Relaxed point defects in SiGeHf2O8 (I-4)

Each is one defect in a periodic cell, named by the atoms that it adds and removes. Nearby atoms may have rearranged, and its site needn't be the most stable one. Unless it was free, the lattice is the bulk crystal's, which may come from another functional.

One interstitial Ag atom (AgGe8Hf16O64Si8, charge +1), loosely relaxed in r2SCAN:
97
Lattice="-9.5774 0 0 0 -9.5774 0 -4.7887 -4.7887 10.4939" pbc="T T T"
Si -9.546 -9.553 0.014
Si -4.85 -0.031 0.019
Ag -2.278 -4.905 0.44
O -0.608 -3.446 0.69
O -5.635 -8.415 0.843
O -0.795 -8.353 0.817
O -4.16 -6.109 0.764
O -8.792 -5.964 0.829
O -8.732 -1.153 0.833
O -4.016 -1.224 0.807
O -5.597 -3.606 0.852
O -3.24 -8.328 1.749
O -1.552 -1.283 1.746
O -8.017 -8.224 1.754
O -6.408 -6.13 1.78
O -7.961 -3.45 1.771
O -6.359 -1.331 1.751
O -3.13 -3.392 1.915
O -1.686 -6.181 2.059
Ge -7.182 -9.56 2.573
Hf -4.823 -7.2 2.624
Hf -9.523 -2.359 2.61
Hf -4.809 -2.403 2.62
Ge -2.38 -9.589 2.686
Hf -9.575 -7.149 2.659
Ge -7.174 -4.781 2.653
Ge -2.433 -4.716 3.017
O -8.494 -10.364 3.468
O -3.721 -10.43 3.485
O -5.851 -8.788 3.469
O -10.629 -8.74 3.497
O -8.5 -5.594 3.513
O -3.838 -5.629 3.534
O -10.507 -3.952 3.5
O -5.827 -3.987 3.499
O -10.756 -11.155 4.403
O -5.932 -11.212 4.403
O -8.403 -7.964 4.425
O -3.566 -8.007 4.414
O -5.994 -6.408 4.429
O -3.446 -3.321 4.417
O -8.345 -3.173 4.415
O -10.808 -6.306 4.491
Hf -9.553 -9.572 5.236
Hf -4.773 -9.603 5.225
Si -7.189 -7.199 5.247
Si -7.146 -2.392 5.241
Si -11.914 -11.969 5.268
Si -11.977 -7.188 5.273
Hf -9.523 -4.767 5.285
Hf -4.822 -4.813 5.289
O -7.949 -10.754 6.039
O -3.171 -10.777 6.038
O -6.378 -8.41 6.043
O -11.159 -8.383 6.073
O -7.967 -5.994 6.086
O -3.212 -6.004 6.106
O -11.127 -3.583 6.101
O -6.39 -3.62 6.064
O -5.595 -10.7 6.924
O -10.352 -10.645 6.995
O -8.744 -8.51 6.988
O -3.99 -8.545 7.013
O -5.597 -5.861 7.008
O -10.364 -5.828 7.039
O -8.735 -3.71 7.018
O -3.989 -3.714 7.027
Hf -11.935 -9.572 7.831
Hf -7.139 -9.587 7.778
Hf -7.17 -4.8 7.824
Ge -9.558 -11.965 7.88
Ge -4.786 -11.946 7.916
Ge -9.553 -7.185 7.863
Ge -4.778 -7.194 7.856
Hf -11.969 -4.778 7.865
O -10.874 -12.795 8.744
O -6.144 -12.801 8.718
O -12.956 -11.182 8.683
O -8.19 -11.167 8.719
O -10.9 -7.971 8.705
O -6.169 -7.954 8.684
O -13.055 -6.36 8.737
O -8.23 -6.347 8.719
O -5.678 -10.364 9.415
O -10.843 -10.378 9.619
O -13.004 -8.769 9.61
O -8.536 -8.729 9.615
O -8.435 -13.617 9.662
O -13.166 -13.539 9.66
O -10.813 -5.591 9.664
O -5.976 -5.541 9.675
Si -14.184 -9.529 10.408
Hf -7.252 -12.225 10.481
Hf -11.979 -11.976 10.485
Si -9.693 -9.599 10.464
Hf -11.949 -7.161 10.481
Hf -7.168 -7.029 10.465

One interstitial Ag atom (AgGe8Hf16O64Si8, charge +3), loosely relaxed in r2SCAN:
97
Lattice="-9.5774 0 0 0 -9.5774 0 -4.7887 -4.7887 10.4939" pbc="T T T"
Hf -2.341 -7.217 0.01
Si -9.545 -4.877 0.018
Hf -7.382 -2.381 0.01
Si -4.704 -9.477 0.142
Si -4.954 -5.063 0.226
Hf -2.087 -2.442 0.195
O -5.581 -3.557 0.747
O -0.759 -8.378 0.842
O -8.737 -6.044 0.841
O -8.807 -1.195 0.841
O -5.571 -8.313 0.877
O -3.94 -6.145 0.875
O -0.696 -3.657 0.9
O -3.875 -1.08 0.996
O -6.183 -5.881 1.63
O -3.173 -8.272 1.787
O -7.912 -8.201 1.801
O -1.547 -6.105 1.761
O -3.18 -3.454 1.816
O -7.941 -3.447 1.772
O -6.352 -1.351 1.795
O -1.496 -1.358 1.851
Ge -7.132 -9.569 2.637
Hf -9.554 -7.191 2.636
Ge -2.356 -9.588 2.658
Hf -4.737 -7.2 2.67
Ge -7.151 -4.766 2.681
Ge -2.352 -4.802 2.672
Hf -9.494 -2.403 2.705
Hf -4.734 -2.331 2.743
O -8.466 -10.38 3.493
O -10.611 -8.763 3.497
O -5.806 -8.774 3.509
O -8.495 -5.592 3.458
O -3.704 -5.601 3.505
O -10.615 -3.941 3.505
O -5.802 -3.945 3.484
O -3.661 -10.375 3.572
O -10.739 -11.168 4.447
O -8.375 -7.987 4.421
O -3.575 -7.969 4.43
O -6.014 -6.357 4.369
O -10.786 -6.303 4.364
O -8.326 -3.191 4.406
O -5.935 -11.168 4.466
O -3.589 -3.173 4.458
Hf -9.519 -9.635 5.209
Si -7.179 -7.179 5.229
Si -2.411 -7.087 5.177
Hf -9.591 -4.717 5.233
Si -7.144 -11.973 5.265
Si -11.967 -11.932 5.264
Hf -4.778 -9.553 5.283
Hf -4.795 -4.769 5.253
O -11.044 -8.199 6.039
O -8.041 -6.003 6.037
O -7.956 -10.793 6.075
O -3.176 -10.729 6.1
O -6.365 -8.339 6.099
O -3.23 -5.963 6.069
O -6.388 -3.609 6.095
O -11.187 -3.546 6.095
O -10.454 -5.706 6.938
O -10.404 -10.631 7.022
O -5.597 -10.625 7.034
O -8.767 -8.651 6.979
O -3.965 -8.51 7.023
O -5.642 -5.849 7.013
O -8.768 -3.703 6.999
O -4.004 -3.717 7.008
Ge -9.855 -7.307 7.303
Ge -4.831 -7.193 7.846
Hf -7.236 -4.794 7.847
Hf -12.033 -4.742 7.833
Ge -9.596 -11.969 7.872
Ge -4.833 -11.986 7.87
Hf -12.033 -9.657 7.888
Hf -7.18 -9.615 7.875
O -8.415 -6.497 8.374
O -11.083 -7.941 8.528
O -10.904 -12.83 8.748
O -6.113 -12.835 8.749
O -8.227 -11.198 8.734
O -13.078 -11.21 8.758
O -6.143 -7.992 8.791
O -13.111 -6.341 8.751
O -10.821 -10.434 9.644
O -13.135 -13.613 9.683
O -8.337 -13.621 9.674
O -5.985 -10.393 9.684
O -13.173 -8.82 9.689
O -6.031 -5.601 9.719
O -8.411 -8.986 9.818
O -10.656 -5.624 9.802
Ag -9.383 -7.296 9.851
Hf -12.007 -12.029 10.484
Si -4.802 -4.782 10.48

One interstitial Ag atom (AgGe8Hf16O64Si8, charge -1), loosely relaxed in r2SCAN:
97
Lattice="-9.5774 0 0 0 -9.5774 0 -4.7887 -4.7887 10.4939" pbc="T T T"
Hf -2.344 -7.359 0.016
Hf -2.447 -2.214 0.014
O -4.185 -6.138 0.722
O -0.605 -3.438 0.72
O -0.739 -8.471 0.765
O -5.678 -8.387 0.779
O -8.785 -5.97 0.803
Ag -2.394 -4.787 0.792
O -5.584 -3.606 0.802
O -8.692 -1.188 0.779
O -4.053 -1.102 0.763
O -3.298 -8.355 1.725
O -7.989 -8.237 1.744
O -6.38 -1.339 1.745
O -1.495 -1.221 1.727
O -1.621 -6.557 1.796
O -6.423 -6.111 1.764
O -7.946 -3.467 1.764
O -3.173 -3.019 1.791
Ge -7.185 -9.577 2.576
Hf -9.572 -7.207 2.601
Hf -4.847 -7.2 2.605
Hf -9.52 -2.374 2.603
Hf -4.796 -2.368 2.601
Ge -2.395 -9.576 2.655
Ge -7.183 -4.788 2.692
Ge -2.395 -4.793 3.159
O -8.507 -10.36 3.468
O -3.721 -10.406 3.502
O -5.862 -8.793 3.467
O -10.647 -8.747 3.502
O -8.544 -5.61 3.488
O -5.825 -3.965 3.488
O -4.012 -5.747 3.615
O -10.356 -3.831 3.614
O -10.796 -11.115 4.439
O -3.572 -8.04 4.439
O -6.139 -6.392 4.419
O -8.231 -3.182 4.418
O -5.931 -11.166 4.454
O -8.438 -7.987 4.452
O -10.824 -6.313 4.453
O -3.547 -3.261 4.452
Hf -9.582 -9.577 5.235
Hf -4.787 -9.576 5.235
Si -11.958 -11.964 5.259
Si -7.119 -11.943 5.28
Si -7.251 -7.21 5.28
Si -2.413 -7.188 5.259
Hf -4.852 -4.85 5.254
Hf -9.516 -4.726 5.256
O -3.201 -10.78 6.078
O -7.968 -10.749 6.06
O -11.168 -8.371 6.079
O -6.4 -8.403 6.06
O -8.003 -5.992 6.117
O -3.211 -6.003 6.097
O -11.161 -3.574 6.095
O -6.368 -3.585 6.117
O -5.61 -10.656 6.988
O -10.365 -10.627 7.016
O -8.758 -8.497 6.989
O -4.004 -8.526 7.018
O -5.62 -5.876 6.998
O -10.382 -5.824 7.014
O -3.99 -3.75 7.015
O -8.751 -3.698 6.999
Hf -11.971 -9.577 7.836
Hf -7.184 -9.576 7.839
Ge -9.577 -7.172 7.847
Hf -11.974 -4.786 7.848
Hf -7.185 -4.786 7.842
Ge -9.557 -11.957 7.881
Ge -4.792 -11.979 7.85
Ge -4.811 -7.194 7.88
O -10.888 -12.783 8.719
O -6.116 -12.799 8.716
O -13.028 -11.175 8.691
O -8.194 -11.168 8.712
O -10.916 -7.976 8.691
O -6.173 -7.983 8.712
O -13.058 -6.369 8.72
O -8.254 -6.352 8.716
O -13.133 -13.567 9.625
O -8.414 -13.564 9.609
O -10.873 -10.372 9.603
O -5.86 -10.367 9.586
O -13.071 -8.781 9.602
O -8.506 -8.785 9.588
O -10.815 -5.584 9.625
O -5.957 -5.585 9.61
Si -9.643 -14.315 10.433
Si -9.689 -9.619 10.436
Si -14.255 -9.534 10.436
Si -14.304 -4.836 10.434
Hf -12.007 -11.967 10.477
Hf -11.94 -7.185 10.478

One interstitial Ag atom (AgGe8Hf16O64Si8, atomic moments summing to 0.9 μB), loosely relaxed in r2SCAN:
97
Lattice="-9.5774 0 0 0 -9.5774 0 -4.7887 -4.7887 10.4939" pbc="T T T"
Hf -2.35 -7.398 0.016
O -4.155 -6.128 0.739
O -0.609 -3.432 0.689
O -0.751 -8.492 0.77
O -5.66 -8.396 0.795
O -8.789 -5.954 0.816
O -5.577 -3.604 0.822
O -8.706 -1.202 0.784
O -4.046 -1.192 0.774
Ag -2.291 -4.856 0.85
O -3.313 -8.42 1.703
O -8.004 -8.209 1.742
O -6.392 -1.297 1.729
O -1.519 -1.277 1.738
O -1.684 -6.602 1.829
O -6.395 -6.119 1.773
O -7.939 -3.454 1.76
O -3.187 -3.122 1.933
Ge -7.184 -9.525 2.578
Hf -9.599 -7.175 2.616
Hf -4.786 -7.189 2.598
Hf -9.496 -2.352 2.598
Hf -4.869 -2.318 2.61
Ge -2.38 -9.596 2.656
Ge -7.168 -4.786 2.662
Ge -2.543 -4.483 3.164
O -8.482 -10.355 3.464
O -3.715 -10.416 3.51
O -10.632 -8.764 3.498
O -5.836 -8.776 3.46
O -8.505 -5.602 3.498
O -10.429 -3.876 3.539
O -5.836 -3.948 3.501
O -3.938 -5.62 3.551
O -5.928 -11.176 4.44
O -10.75 -11.134 4.431
O -8.401 -7.986 4.442
O -3.563 -7.989 4.404
O -6.044 -6.403 4.43
O -10.779 -6.32 4.446
O -8.293 -3.168 4.414
O -3.439 -3.295 4.459
Hf -9.555 -9.568 5.236
Hf -4.771 -9.566 5.232
Si -11.958 -7.173 5.24
Hf -9.51 -4.76 5.248
Si -7.134 -11.956 5.262
Si -11.889 -11.94 5.309
Si -7.206 -7.209 5.26
Hf -4.852 -4.852 5.288
O -7.953 -10.755 6.058
O -3.181 -10.773 6.07
O -11.159 -8.373 6.066
O -6.382 -8.41 6.056
O -7.974 -5.999 6.098
O -3.189 -5.985 6.073
O -11.116 -3.58 6.106
O -6.371 -3.598 6.09
O -10.366 -10.654 6.998
O -5.587 -10.666 6.977
O -8.753 -8.526 7.008
O -3.98 -8.524 7.001
O -5.599 -5.876 7.006
O -10.363 -5.833 7.01
O -8.733 -3.716 7.003
O -3.97 -3.732 7.005
Hf -11.948 -9.572 7.836
Hf -7.161 -9.599 7.834
Ge -9.56 -7.179 7.842
Hf -7.18 -4.802 7.844
Ge -9.546 -11.972 7.878
Ge -4.779 -11.978 7.87
Ge -4.79 -7.203 7.877
Hf -11.954 -4.785 7.853
O -10.884 -12.781 8.724
O -6.108 -12.816 8.712
O -13.011 -11.168 8.7
O -8.194 -11.177 8.718
O -10.887 -7.984 8.701
O -6.151 -7.998 8.699
O -13.037 -6.37 8.712
O -8.229 -6.38 8.712
O -13.132 -13.571 9.628
O -8.405 -13.603 9.625
O -10.846 -10.367 9.614
O -5.847 -10.381 9.565
O -13.056 -8.775 9.592
O -10.795 -5.588 9.632
O -5.955 -5.61 9.614
O -8.443 -8.788 9.659
Si -14.242 -9.537 10.409
Si -14.304 -4.842 10.433
Si -9.621 -14.351 10.472
Hf -11.99 -11.97 10.481
Si -9.664 -9.616 10.456
Hf -11.932 -7.179 10.464
Hf -7.202 -7.051 10.488

One interstitial Ag atom (AgGe8Hf16O64Si8, charge +2, atomic moments summing to 0.9 μB), loosely relaxed in r2SCAN:
97
Lattice="-9.5774 0 0 0 -9.5774 0 -4.7887 -4.7887 10.4939" pbc="T T T"
Si -9.562 -9.554 0.012
Si -4.871 -0.026 0.003
Ag -2.434 -4.969 0.584
O -4.186 -6.081 0.726
O -0.721 -3.548 0.711
O -5.626 -8.391 0.829
O -0.805 -8.333 0.79
O -8.813 -5.981 0.83
O -5.614 -3.577 0.844
O -8.775 -1.185 0.815
O -4.027 -1.2 0.808
O -3.211 -8.261 1.724
O -8.034 -8.227 1.747
O -6.39 -1.305 1.739
O -1.552 -1.258 1.743
O -6.407 -6.118 1.769
O -7.993 -3.449 1.752
O -3.141 -3.322 1.941
O -1.661 -6.009 2.122
Ge -7.195 -9.541 2.59
Hf -4.826 -7.195 2.624
Ge -7.177 -4.764 2.643
Hf -4.844 -2.352 2.613
Hf -9.527 -2.344 2.623
Ge -2.391 -9.553 2.665
Hf -9.578 -7.123 2.66
Ge -2.482 -4.576 3.139
O -8.503 -10.357 3.471
O -3.722 -10.407 3.478
O -5.851 -8.777 3.466
O -10.635 -8.719 3.486
O -8.492 -5.586 3.511
O -3.853 -5.61 3.519
O -5.828 -3.967 3.484
O -10.493 -3.91 3.547
O -5.931 -11.196 4.408
O -10.756 -11.13 4.414
O -8.405 -7.963 4.413
O -3.566 -7.994 4.401
O -6.002 -6.406 4.425
O -3.41 -3.328 4.429
O -8.333 -3.168 4.4
O -10.791 -6.312 4.489
Si -7.147 -11.966 5.237
Hf -9.561 -9.561 5.235
Hf -4.776 -9.585 5.223
Si -7.192 -7.206 5.241
Si -11.892 -11.949 5.294
Si -11.976 -7.182 5.266
Hf -9.514 -4.763 5.275
Hf -4.841 -4.833 5.287
O -7.96 -10.758 6.036
O -3.19 -10.783 6.049
O -6.389 -8.415 6.042
O -11.165 -8.371 6.087
O -7.974 -6.01 6.089
O -3.206 -5.987 6.084
O -11.107 -3.563 6.123
O -6.385 -3.618 6.055
O -5.597 -10.684 6.944
O -10.38 -10.642 6.991
O -8.754 -8.528 7.005
O -3.994 -8.537 6.996
O -5.6 -5.881 7.007
O -10.373 -5.826 7.034
O -8.731 -3.722 7
O -3.983 -3.732 7.001
Ge -9.586 -11.985 7.841
Hf -11.968 -9.58 7.831
Hf -7.152 -9.605 7.773
Ge -9.577 -7.187 7.837
Hf -7.191 -4.842 7.804
Ge -4.792 -11.979 7.863
Ge -4.792 -7.212 7.869
Hf -11.979 -4.789 7.861
O -10.893 -12.793 8.74
O -6.146 -12.836 8.669
O -13.023 -11.177 8.695
O -8.224 -11.183 8.694
O -10.855 -8.022 8.747
O -6.166 -7.988 8.703
O -13.042 -6.386 8.716
O -8.242 -6.394 8.722
O -5.816 -10.42 9.512
O -8.447 -13.647 9.621
O -10.898 -10.38 9.618
O -13.081 -8.771 9.607
O -13.175 -13.561 9.651
O -8.457 -8.786 9.689
O -10.832 -5.596 9.658
O -5.99 -5.547 9.666
Hf -7.237 -12.264 10.363
Si -14.245 -9.573 10.405
Si -9.768 -9.568 10.435
Hf -12.007 -11.991 10.483
Hf -11.988 -7.158 10.476
Hf -7.17 -7.009 10.483
